Relaxed structures: SrSnO3/PbHfO3 on SrSnO3(001)

Each layer is strained to the substrate's lattice, and an alloy is one ordered cell. In a superlattice, the layers' middles were held while the interfaces relaxed.

Bulk PbHfO3, strained in its (001) plane, started from a⁻a⁻c⁻ tilts (PbHfO3), relaxed in r2SCAN:
{"group": "C2/c", "cell": {"a": 10.107, "b": 5.723, "c": 5.723, "beta": 124.16}, "sites": [["Hf", "4d", 0.25, 0.25, 0.5], ["O", "4e", 0, 0.2905, 0.25], ["O", "8f", 0.2346, 0.0494, 0.1855], ["Pb", "4e", 0, 0.2608, 0.75]]}
